Relaxed structures from a DFT study of As on Se's site at the intrinsic stacking fault on (111) in ZnSe (F-43m)

They can include metastable forms and reference structures, such as a clean host or a free molecule. Learned potentials proposed many of the starting structures, and made any amorphous part.

A guest at one site (AsSe95Zn96, charge -1), relaxed in r2SCAN:
192
Lattice="12.0207 -6.9402 0 0 13.8803 0 0 0 26.1967" pbc="T T T"
Se 6.007 -3.468 2.439
Se 10.017 -3.47 2.438
Se 0 0 2.438
Se 4.008 0.001 2.438
Se 8.014 0 2.443
Se 2.005 3.47 2.438
Se 6.015 3.472 2.439
Se 10.018 3.469 2.438
Se 0 6.935 2.439
Se 4.007 6.94 2.443
Se 8.014 6.941 2.438
Se 2.003 10.409 2.438
Zn 8.011 -4.625 3.26
Zn 2.004 -1.157 3.264
Zn 6.009 -1.156 3.268
Zn 10.017 -1.159 3.268
Zn 0.001 2.313 3.264
Zn 4.011 2.315 3.26
Zn 8.016 2.314 3.268
Zn 2.004 5.781 3.268
Zn 6.012 5.784 3.268
Zn 10.017 5.783 3.264
Zn 0.001 9.249 3.26
Zn 4.006 9.254 3.268
Se 8.008 -4.623 5.704
Se 2.003 -1.156 5.707
Se 6.008 -1.155 5.715
Se 10.018 -1.16 5.715
Se 0.001 2.312 5.707
Se 4.014 2.317 5.704
Se 8.017 2.315 5.715
Se 2.004 5.78 5.715
Se 6.014 5.785 5.715
Se 10.019 5.784 5.707
Se 0 9.246 5.704
Se 4.004 9.255 5.715
Zn 10.011 -5.78 6.537
Zn 4.001 -2.31 6.546
Zn 8.011 -2.315 6.541
Zn 2.011 1.16 6.537
Zn 6.012 1.16 6.541
Zn 10.02 1.154 6.541
Zn 0 4.619 6.546
Zn 4.011 4.626 6.541
Zn 8.021 4.63 6.546
Zn 2.002 8.094 6.541
Zn 6.01 8.1 6.541
Zn 0 11.559 6.537
Se 10.02 -5.785 8.963
Se 4 -2.309 8.99
Se 8.013 -2.315 8.986
Se 2.002 1.155 8.964
Se 6.011 1.158 8.986
Se 10.02 1.155 8.986
Se 0 4.618 8.99
Se 4.009 4.625 8.986
Se 8.022 4.631 8.99
Se 2.002 8.096 8.986
Se 6.011 8.099 8.986
Se 0.001 11.569 8.964
Zn 6.004 -3.466 9.813
Zn 10.014 -3.489 9.822
Zn 3.993 0.012 9.822
Zn 8.014 0 9.81
Zn 2.007 3.451 9.822
Zn 6.018 3.474 9.814
Zn 10.036 3.476 9.822
Zn 0.001 6.932 9.813
Zn 4.008 6.94 9.81
Zn 8.029 6.952 9.822
Zn 1.986 10.417 9.822
Zn 0 0 9.906
Se 6.004 -3.467 12.27
Se 10 -3.467 12.273
As 0 0 12.268
Se 4.019 0.013 12.272
Se 8.014 0 12.265
Se 2.022 3.473 12.272
Se 6.017 3.473 12.27
Se 10.023 3.453 12.273
Se 0.001 6.932 12.27
Se 4.007 6.94 12.265
Se 8.002 6.953 12.273
Se 1.998 10.393 12.273
Zn 10.096 -5.83 13.059
Zn 3.989 -2.303 13.069
Zn 8.013 -2.312 13.082
Zn 1.925 1.111 13.059
Zn 6.012 1.156 13.082
Zn 10.017 1.155 13.082
Zn 0 4.605 13.069
Zn 4.008 4.628 13.082
Zn 8.032 4.637 13.069
Zn 2.005 8.096 13.082
Zn 6.009 8.096 13.082
Zn 0 11.658 13.058
Se 4.003 -2.311 15.544
Se 0 4.621 15.544
Se 8.019 4.629 15.544
Se 10.007 -5.778 15.558
Se 8.012 -2.312 15.55
Se 2.014 1.162 15.557
Se 6.013 1.157 15.55
Se 10.017 1.154 15.55
Se 4.009 4.628 15.55
Se 2.004 8.094 15.55
Se 6.009 8.098 15.55
Se 0 11.555 15.557
Zn 0.001 0 16.337
Zn 6.004 -3.467 16.355
Zn 10.017 -3.479 16.361
Zn 4.001 0.005 16.361
Zn 8.014 -0.001 16.36
Zn 2.005 3.461 16.361
Zn 6.017 3.474 16.355
Zn 10.026 3.473 16.361
Zn 0 6.932 16.355
Zn 4.007 6.94 16.36
Zn 8.021 6.945 16.361
Zn 1.996 10.413 16.361
Se 6.011 -3.471 18.82
Se 10.018 -3.467 18.826
Se 0 0 18.816
Se 4.01 -0.003 18.826
Se 8.014 0 18.823
Se 2.003 3.473 18.826
Se 6.01 3.469 18.82
Se 10.014 3.469 18.826
Se 0 6.941 18.82
Se 4.007 6.94 18.823
Se 8.011 6.937 18.826
Se 2.007 10.409 18.826
Zn 8.016 -4.628 19.631
Zn 2 -1.155 19.631
Zn 6.011 -1.159 19.635
Zn 10.019 -1.156 19.635
Zn 0 2.308 19.631
Zn 4.006 2.312 19.631
Zn 8.012 2.313 19.635
Zn 2.003 5.784 19.635
Zn 6.01 5.781 19.635
Zn 10.022 5.786 19.63
Zn 0 9.255 19.631
Zn 4.009 9.253 19.635
Se 8.014 -4.627 22.093
Se 2.004 -1.157 22.093
Se 6.012 -1.158 22.095
Se 10.018 -1.156 22.095
Se 0 2.313 22.093
Se 4.007 2.313 22.093
Se 8.013 2.313 22.095
Se 2.004 5.784 22.095
Se 6.01 5.782 22.095
Se 10.018 5.783 22.093
Se 0 9.253 22.093
Se 4.008 9.253 22.095
Zn 10.018 -5.784 22.908
Zn 4.007 -2.313 22.908
Zn 8.015 -2.314 22.91
Zn 2.004 1.156 22.908
Zn 6.01 1.156 22.91
Zn 10.018 1.157 22.91
Zn 0 4.625 22.908
Zn 4.007 4.626 22.91
Zn 8.015 4.627 22.908
Zn 2.004 8.097 22.91
Zn 6.012 8.096 22.91
Zn 0 11.567 22.908
Se 10.017 -5.784 25.364
Se 4.006 -2.313 25.364
Se 8.014 -2.313 25.366
Se 2.004 1.156 25.364
Se 6.011 1.157 25.366
Se 10.018 1.156 25.366
Se 0 4.625 25.364
Se 4.008 4.627 25.366
Se 8.015 4.627 25.364
Se 2.004 8.096 25.366
Se 6.01 8.097 25.366
Se 0 11.566 25.364
Zn 6.009 -3.469 26.185
Zn 10.018 -3.47 26.185
Zn 0 0 26.185
Zn 4.007 0 26.185
Zn 8.014 0 26.188
Zn 2.004 3.47 26.185
Zn 6.013 3.471 26.185
Zn 10.018 3.47 26.185
Zn 0 6.938 26.185
Zn 4.007 6.94 26.188
Zn 8.014 6.94 26.185
Zn 2.004 10.41 26.185

A guest at one site (AsSe95Zn96, charge -1), relaxed in r2SCAN:
192
Lattice="12.0207 -6.9402 0 0 13.8803 0 0 0 26.1967" pbc="T T T"
Se 6.01 -3.47 2.439
Se 10.018 -3.47 2.442
Se 0 0 2.44
Se 4.007 0 2.44
Se 8.014 0 2.439
Se 2.004 3.47 2.44
Se 6.011 3.47 2.442
Se 10.018 3.47 2.439
Se 0 6.94 2.439
Se 4.008 6.94 2.439
Se 8.014 6.941 2.439
Se 2.004 10.41 2.442
Zn 8.013 -4.626 3.26
Zn 2.004 -1.156 3.261
Zn 6.011 -1.157 3.261
Zn 10.017 -1.156 3.26
Zn 0.001 2.313 3.261
Zn 4.007 2.313 3.261
Zn 8.015 2.314 3.26
Zn 2.004 5.784 3.261
Zn 6.011 5.784 3.26
Zn 10.017 5.783 3.261
Zn 0 9.253 3.26
Zn 4.007 9.253 3.26
Se 8.012 -4.625 5.711
Se 2.004 -1.157 5.711
Se 6.01 -1.156 5.711
Se 10.015 -1.156 5.711
Se 0 2.313 5.711
Se 4.007 2.313 5.711
Se 8.016 2.315 5.711
Se 2.004 5.783 5.711
Se 6.013 5.785 5.711
Se 10.018 5.784 5.711
Se 0 9.251 5.711
Se 4.007 9.251 5.711
Zn 10.016 -5.782 6.534
Zn 8.013 -2.313 6.539
Zn 12.019 -2.313 6.534
Zn 2.004 1.157 6.54
Zn 6.012 1.159 6.534
Zn 10.018 1.157 6.539
Zn 4.01 4.627 6.534
Zn 8.015 4.627 6.539
Zn 2.004 8.096 6.539
Zn 6.011 8.097 6.539
Zn 0.001 11.565 6.535
Zn 4.006 11.565 6.534
Se 10.015 -5.781 8.979
Se 8.015 -2.313 8.986
Se 12.018 -2.311 8.978
Se 2.004 1.157 8.98
Se 6.014 1.159 8.978
Se 10.018 1.157 8.985
Se 4.011 4.629 8.978
Se 8.014 4.627 8.986
Se 2.004 8.098 8.986
Se 6.011 8.097 8.985
Se 0.001 11.563 8.979
Se 4.007 11.563 8.978
Zn 6.01 -3.469 9.818
Zn 10.02 -3.471 9.822
Zn 4.012 -0.003 9.814
Zn 8.013 0.001 9.818
Zn 2.004 3.476 9.814
Zn 6.009 3.469 9.822
Zn 10.019 3.471 9.818
Zn 0.001 6.939 9.818
Zn 4.007 6.939 9.818
Zn 8.016 6.941 9.818
Zn 12.018 6.938 9.814
Zn 2.004 10.413 9.822
Se 0.003 0.001 12.246
Se 4.005 0.001 12.246
Se 2.004 3.468 12.246
Se 6.011 -3.47 12.268
Se 10.025 -3.474 12.271
Se 8.014 -0.001 12.268
Se 6.003 3.466 12.271
Se 10.017 3.471 12.268
Se 0.001 6.941 12.268
Se 4.006 6.941 12.268
Se 8.014 6.939 12.268
Se 2.004 10.419 12.271
Zn 4.01 -2.294 13.106
Zn 8.02 -2.317 13.096
Zn 5.996 1.144 13.106
Zn 10.018 1.157 13.095
Zn 0.018 4.62 13.106
Zn 3.989 4.62 13.106
Zn 8.007 4.623 13.096
Zn 12.018 4.646 13.106
Zn 2.004 8.104 13.096
Zn 6.011 8.097 13.095
Zn 10.033 8.085 13.106
Zn 2.004 1.157 13.192
Se 4.025 -2.316 15.556
Se 8.021 -2.318 15.551
Se 6.022 1.142 15.556
As 2.004 1.157 15.554
Se 10.017 1.157 15.55
Se 0.006 4.643 15.556
Se 4 4.643 15.556
Se 8.007 4.622 15.551
Se 12.003 4.624 15.556
Se 2.004 8.105 15.551
Se 6.011 8.097 15.55
Se 10.006 8.083 15.556
Zn 10.036 -3.481 16.345
Zn 0.079 0.045 16.339
Zn 3.928 0.045 16.339
Zn 2.003 3.379 16.339
Zn 5.992 3.46 16.345
Zn 2.003 10.431 16.345
Zn 6.012 -3.471 16.36
Zn 8.015 -0.001 16.36
Zn 10.016 3.469 16.36
Zn 0 6.941 16.36
Zn 4.007 6.941 16.36
Zn 8.013 6.939 16.36
Se 6.017 -3.471 18.823
Se 10.025 -3.475 18.814
Se 4.022 -0.009 18.831
Se 8.018 -0.006 18.823
Se 2.003 3.487 18.83
Se 6.002 3.465 18.814
Se 10.01 3.469 18.823
Se 0.003 6.946 18.823
Se 4.004 6.946 18.823
Se 8.01 6.934 18.823
Se 12.005 6.931 18.831
Se 2.003 10.419 18.815
Zn 8.022 -4.629 19.625
Zn 6.009 -1.156 19.639
Zn 10.024 -1.163 19.625
Zn 2.004 -1.138 19.623
Zn 0.016 2.304 19.623
Zn 3.99 2.304 19.623
Zn 8.006 2.311 19.625
Zn 2.004 5.781 19.639
Zn 6.004 5.777 19.625
Zn 10.019 5.784 19.639
Zn 0.002 9.262 19.625
Zn 4.005 9.262 19.625
Se 8.017 -4.629 22.09
Se 2.003 -1.157 22.094
Se 6.017 -1.161 22.103
Se 10.02 -1.158 22.09
Se 0 2.313 22.094
Se 4.007 2.313 22.094
Se 8.011 2.311 22.09
Se 2.004 5.791 22.103
Se 6.007 5.782 22.09
Se 10.011 5.78 22.103
Se 0 9.257 22.091
Se 4.007 9.257 22.09
Zn 10.021 -5.784 22.905
Zn 4.006 -2.31 22.905
Zn 8.02 -2.317 22.907
Zn 2.004 1.157 22.904
Zn 6.007 1.156 22.905
Zn 10.017 1.157 22.899
Zn 0.003 4.624 22.905
Zn 4.005 4.624 22.905
Zn 8.008 4.623 22.907
Zn 2.004 8.103 22.907
Zn 6.01 8.097 22.899
Zn 0.001 11.57 22.905
Se 10.017 -5.784 25.366
Se 4.007 -2.314 25.366
Se 8.017 -2.315 25.367
Se 2.004 1.157 25.366
Se 6.011 1.156 25.366
Se 10.017 1.157 25.361
Se 0 4.627 25.366
Se 4.007 4.627 25.366
Se 8.011 4.625 25.367
Se 2.004 8.1 25.367
Se 6.011 8.097 25.361
Se 0 11.567 25.366
Zn 6.011 -3.471 26.18
Zn 10.019 -3.471 26.183
Zn 0 0 26.181
Zn 4.007 0 26.181
Zn 8.015 0 26.18
Zn 2.004 3.47 26.181
Zn 6.009 3.469 26.183
Zn 10.017 3.47 26.18
Zn 0 6.941 26.179
Zn 4.007 6.941 26.179
Zn 8.013 6.94 26.18
Zn 2.004 10.412 26.183

A guest at one site (AsSe95Zn96, charge -1), relaxed in r2SCAN:
192
Lattice="12.0207 -6.9402 0 0 13.8803 0 0 0 26.1967" pbc="T T T"
Se 6.008 -3.468 2.443
Se 10.011 -3.466 2.432
Se 0.002 0.001 2.437
Se 4.006 0.001 2.437
Se 8.011 0.002 2.444
Se 2.004 3.469 2.437
Se 6.017 3.474 2.432
Se 10.02 3.472 2.444
Se 0 6.937 2.443
Se 4.007 6.937 2.444
Se 8.017 6.942 2.444
Se 2.004 10.403 2.432
Zn 8.013 -4.623 3.27
Zn 12.014 -4.623 3.267
Zn 6.005 -1.153 3.275
Zn 10.014 -1.157 3.27
Zn 4.014 2.318 3.267
Zn 8.015 2.317 3.27
Zn 2.004 5.777 3.275
Zn 6.014 5.783 3.27
Zn 10.023 5.787 3.275
Zn 0.002 9.251 3.27
Zn 4.005 9.251 3.27
Zn 2.004 12.716 3.267
Se 8.014 -4.624 5.714
Se 2.004 -1.155 5.695
Se 6.003 -1.152 5.719
Se 10.015 -1.157 5.714
Se 0.001 2.313 5.695
Se 4.006 2.313 5.696
Se 8.014 2.316 5.714
Se 2.004 5.776 5.719
Se 6.012 5.783 5.714
Se 10.025 5.788 5.719
Se 0.002 9.252 5.714
Se 4.005 9.252 5.714
Zn 10.031 -5.771 6.546
Zn 8.007 -2.309 6.537
Zn 12.017 -2.331 6.546
Zn 5.997 1.169 6.546
Zn 10.018 1.157 6.532
Zn 4.011 4.609 6.546
Zn 8.021 4.631 6.537
Zn 2.004 8.089 6.537
Zn 6.011 8.097 6.532
Zn 0.018 11.573 6.546
Zn 3.99 11.573 6.546
Zn 2.003 1.157 6.627
Se 4.021 -2.318 8.991
Se 8.018 -2.315 8.988
Se 6.022 1.147 8.991
As 2.004 1.157 8.984
Se 10.018 1.157 8.983
Se 0.002 4.642 8.991
Se 4.005 4.642 8.991
Se 8.01 4.624 8.988
Se 12.007 4.621 8.991
Se 2.004 8.102 8.988
Se 6.01 8.097 8.983
Se 10.005 8.088 8.991
Zn 10.032 -3.479 9.789
Zn 0.078 0.045 9.769
Zn 3.929 0.045 9.769
Zn 8.015 0.002 9.797
Zn 12.019 0 9.797
Zn 2.003 3.38 9.769
Zn 5.995 3.462 9.789
Zn 10.019 3.469 9.797
Zn 4.009 6.94 9.797
Zn 8.013 6.942 9.797
Zn 2.004 10.428 9.789
Zn 6.01 10.409 9.797
Se 6.012 -3.471 12.267
Se 10.021 -3.472 12.264
Se 4.018 -0.006 12.271
Se 8.016 -0.001 12.267
Se 2.004 3.482 12.27
Se 6.007 3.468 12.263
Se 10.016 3.469 12.267
Se 0 6.942 12.267
Se 4.007 6.942 12.267
Se 8.012 6.94 12.267
Se 12.01 6.934 12.27
Se 2.004 10.415 12.263
Zn 10.025 -5.789 13.083
Zn 4.008 -2.304 13.083
Zn 8.019 -2.316 13.077
Zn 2.003 1.157 13.056
Zn 6.003 1.151 13.083
Zn 10.018 1.157 13.081
Zn 0.009 4.623 13.083
Zn 3.999 4.623 13.083
Zn 8.009 4.624 13.077
Zn 2.004 8.103 13.077
Zn 6.011 8.097 13.081
Zn -0.001 11.576 13.083
Se 8.014 -2.313 15.548
Se 2.004 1.157 15.541
Se 8.014 4.627 15.548
Se 2.004 8.097 15.548
Se 10.015 -5.782 15.554
Se 12.018 -2.312 15.554
Se 6.013 1.159 15.554
Se 10.017 1.157 15.55
Se 4.01 4.628 15.554
Se 6.011 8.097 15.55
Se 0.001 11.564 15.554
Se 4.007 11.564 15.554
Zn 6.01 -3.47 16.363
Zn 10.016 -3.469 16.365
Zn 0.004 0.002 16.357
Zn 4.003 0.003 16.357
Zn 8.014 0 16.363
Zn 2.004 3.466 16.357
Zn 6.012 3.471 16.365
Zn 10.018 3.471 16.363
Zn 0 6.94 16.363
Zn 4.007 6.94 16.363
Zn 8.014 6.94 16.363
Zn 2.004 10.409 16.365
Se 6.011 -3.47 18.823
Se 10.017 -3.47 18.825
Se 0 0 18.819
Se 4.007 0 18.819
Se 8.015 0 18.823
Se 2.004 3.47 18.819
Se 6.011 3.471 18.825
Se 10.017 3.47 18.823
Se 0 6.941 18.823
Se 4.007 6.941 18.823
Se 8.013 6.94 18.823
Se 2.004 10.41 18.825
Zn 8.014 -4.627 19.639
Zn 2.004 -1.155 19.637
Zn 6.009 -1.156 19.636
Zn 10.018 -1.156 19.639
Zn 0.001 2.313 19.636
Zn 4.006 2.313 19.636
Zn 8.014 2.313 19.639
Zn 2.004 5.782 19.636
Zn 6.01 5.784 19.639
Zn 10.019 5.784 19.636
Zn 0 9.254 19.639
Zn 4.008 9.254 19.639
Se 8.013 -4.626 22.095
Se 2.004 -1.156 22.093
Se 6.009 -1.156 22.092
Se 10.017 -1.156 22.095
Se 0 2.313 22.093
Se 4.007 2.313 22.092
Se 8.015 2.314 22.095
Se 2.004 5.782 22.092
Se 6.011 5.784 22.095
Se 10.019 5.784 22.092
Se 0 9.253 22.095
Se 4.007 9.253 22.095
Zn 10.018 -5.783 22.913
Zn 4.007 -2.313 22.913
Zn 8.012 -2.312 22.913
Zn 2.004 1.157 22.914
Zn 6.01 1.157 22.913
Zn 10.017 1.157 22.918
Zn 0 4.627 22.913
Zn 4.007 4.627 22.913
Zn 8.016 4.628 22.913
Zn 2.004 8.095 22.913
Zn 6.011 8.097 22.918
Zn 0 11.567 22.913
Se 10.017 -5.783 25.364
Se 4.007 -2.314 25.364
Se 8.01 -2.311 25.364
Se 2.004 1.157 25.364
Se 6.011 1.158 25.364
Se 10.017 1.157 25.369
Se 0 4.627 25.364
Se 4.008 4.627 25.364
Se 8.018 4.629 25.364
Se 2.004 8.092 25.364
Se 6.011 8.097 25.369
Se 0.001 11.567 25.364
Zn 6.009 -3.469 26.193
Zn 10.014 -3.468 26.185
Zn 0 0 26.191
Zn 4.007 0 26.191
Zn 8.012 0.001 26.193
Zn 2.004 3.471 26.191
Zn 6.014 3.472 26.185
Zn 10.019 3.471 26.193
Zn 0 6.938 26.193
Zn 4.007 6.938 26.193
Zn 8.016 6.941 26.193
Zn 2.004 10.406 26.185

A guest at one site (AsSe95Zn96, charge -1), relaxed in r2SCAN:
192
Lattice="12.0207 -6.9402 0 0 13.8803 0 0 0 26.1967" pbc="T T T"
Zn 10.014 -3.487 0.003
Zn 3.993 0.013 0.003
Zn 2.007 3.453 0.002
Zn 10.035 3.477 0.002
Zn 8.028 6.953 0.002
Zn 1.986 10.417 0.003
Zn 0.001 0.001 0.085
Se 6.015 -3.472 2.443
Se 10.02 -3.454 2.448
As 0 0.001 2.443
Se 4.018 -0.009 2.448
Se 8.014 0.001 2.44
Se 2 3.486 2.448
Se 6.006 3.468 2.443
Se 10.003 3.466 2.448
Se 0 6.946 2.443
Se 4.007 6.941 2.44
Se 8.002 6.931 2.448
Se 2.018 10.407 2.448
Zn 8.029 -4.634 3.239
Zn 6.011 -1.155 3.249
Zn 10.016 -1.156 3.248
Zn 1.926 -1.111 3.223
Zn 0 2.224 3.223
Zn 3.992 2.306 3.239
Zn 8.014 2.313 3.248
Zn 2.004 5.784 3.249
Zn 6.01 5.785 3.248
Zn 10.095 5.829 3.222
Zn 0 9.272 3.239
Zn 4.006 9.254 3.248
Se 8.021 -4.63 5.707
Se 2.019 -1.165 5.717
Se 6.014 -1.161 5.713
Se 10.02 -1.15 5.713
Se 0 2.332 5.717
Se 4 2.31 5.707
Se 8.008 2.313 5.713
Se 2.001 5.79 5.713
Se 6.007 5.779 5.713
Se 10.002 5.776 5.717
Se 0 9.263 5.708
Se 4.013 9.254 5.713
Zn 10.034 -5.792 6.511
Zn 4.005 -2.311 6.528
Zn 8.02 -2.317 6.516
Zn 1.986 1.148 6.511
Zn 6.003 1.155 6.516
Zn 10.019 1.165 6.516
Zn 0 4.625 6.528
Zn 4.001 4.623 6.516
Zn 8.016 4.629 6.528
Zn 2.002 8.105 6.516
Zn 6.018 8.095 6.516
Zn 0 11.588 6.511
Se 10.017 -5.782 8.983
Se 4.013 -2.316 8.992
Se 8.017 -2.313 8.981
Se 2.003 1.158 8.983
Se 6.008 1.156 8.981
Se 10.017 1.161 8.981
Se 0 4.635 8.992
Se 4.004 4.627 8.981
Se 8.008 4.624 8.992
Se 2.004 8.101 8.981
Se 6.013 8.096 8.981
Se 0 11.568 8.983
Zn 6.016 -3.472 9.802
Zn 10.02 -3.471 9.799
Zn 0 0.001 9.798
Zn 4.004 0 9.799
Zn 8.014 0.001 9.796
Zn 2.001 3.469 9.799
Zn 6.005 3.468 9.802
Zn 10.018 3.474 9.799
Zn 0 6.947 9.802
Zn 4.007 6.941 9.796
Zn 8.017 6.941 9.799
Zn 2.002 10.414 9.799
Se 6.012 -3.47 12.268
Se 10.017 -3.469 12.266
Se 0 0.001 12.266
Se 4.007 0.001 12.266
Se 8.014 0.001 12.263
Se 2.004 3.471 12.266
Se 6.008 3.47 12.268
Se 10.017 3.471 12.266
Se 0 6.944 12.268
Se 4.007 6.941 12.263
Se 8.014 6.941 12.266
Se 2.003 10.411 12.266
Zn 10.018 -5.783 13.089
Zn 4.007 -2.313 13.087
Zn 8.015 -2.312 13.089
Zn 2.003 1.157 13.089
Zn 6.01 1.156 13.089
Zn 10.016 1.158 13.089
Zn 0 4.628 13.087
Zn 4.006 4.629 13.089
Zn 8.013 4.627 13.087
Zn 2.005 8.098 13.089
Zn 6.01 8.096 13.089
Zn 0 11.568 13.089
Se 10.017 -5.782 15.549
Se 4.006 -2.312 15.547
Se 8.013 -2.312 15.55
Se 2.004 1.158 15.549
Se 6.011 1.158 15.55
Se 10.017 1.157 15.55
Se 0 4.627 15.547
Se 4.007 4.629 15.55
Se 8.015 4.628 15.547
Se 2.004 8.097 15.55
Se 6.009 8.098 15.55
Se 0 11.568 15.549
Zn 6.009 -3.468 16.37
Zn 10.017 -3.469 16.371
Zn 0 0.001 16.372
Zn 4.007 0.001 16.371
Zn 8.014 0.001 16.375
Zn 2.004 3.471 16.371
Zn 6.012 3.472 16.37
Zn 10.017 3.471 16.371
Zn 0 6.939 16.37
Zn 4.007 6.941 16.375
Zn 8.014 6.941 16.371
Zn 2.004 10.411 16.371
Se 6.007 -3.467 18.82
Se 10.017 -3.469 18.82
Se 0 0.001 18.821
Se 4.007 0.002 18.82
Se 8.014 0.001 18.825
Se 2.004 3.471 18.82
Se 6.014 3.473 18.82
Se 10.018 3.47 18.82
Se 0 6.937 18.82
Se 4.007 6.941 18.825
Se 8.014 6.942 18.82
Se 2.003 10.411 18.82
Zn 8.01 -4.624 19.642
Zn 2.004 -1.156 19.647
Zn 6.009 -1.155 19.65
Zn 10.017 -1.158 19.65
Zn 0 2.315 19.647
Zn 4.01 2.316 19.642
Zn 8.015 2.315 19.65
Zn 2.004 5.783 19.65
Zn 6.012 5.785 19.65
Zn 10.017 5.784 19.647
Zn 0 9.251 19.642
Zn 4.005 9.255 19.649
Se 8.008 -4.622 22.086
Se 2.002 -1.155 22.09
Se 6.007 -1.154 22.097
Se 10.017 -1.159 22.097
Se 0 2.313 22.09
Se 4.013 2.318 22.086
Se 8.017 2.316 22.097
Se 2.003 5.781 22.097
Se 6.013 5.786 22.097
Se 10.019 5.785 22.09
Se 0 9.247 22.086
Se 4.004 9.256 22.096
Zn 10.01 -5.779 22.921
Zn 4.001 -2.309 22.928
Zn 8.011 -2.313 22.923
Zn 2.01 1.162 22.921
Zn 6.011 1.161 22.923
Zn 10.019 1.155 22.923
Zn 0 4.621 22.928
Zn 4.01 4.627 22.923
Zn 8.02 4.631 22.928
Zn 2.001 8.096 22.923
Zn 6.009 8.101 22.923
Zn 0 11.56 22.921
Se 10.019 -5.783 25.349
Se 2.002 1.157 25.349
Se 0 11.569 25.349
Se 4 -2.309 25.372
Se 8.012 -2.313 25.367
Se 6.011 1.159 25.367
Se 10.019 1.157 25.367
Se 0 4.62 25.372
Se 4.008 4.627 25.367
Se 8.021 4.632 25.372
Se 2.002 8.097 25.367
Se 6.01 8.1 25.367
Zn 6.004 -3.465 26.189
Zn 8.014 0.001 26.186
Zn 6.017 3.475 26.189
Zn 0 6.933 26.189
Zn 4.007 6.941 26.186
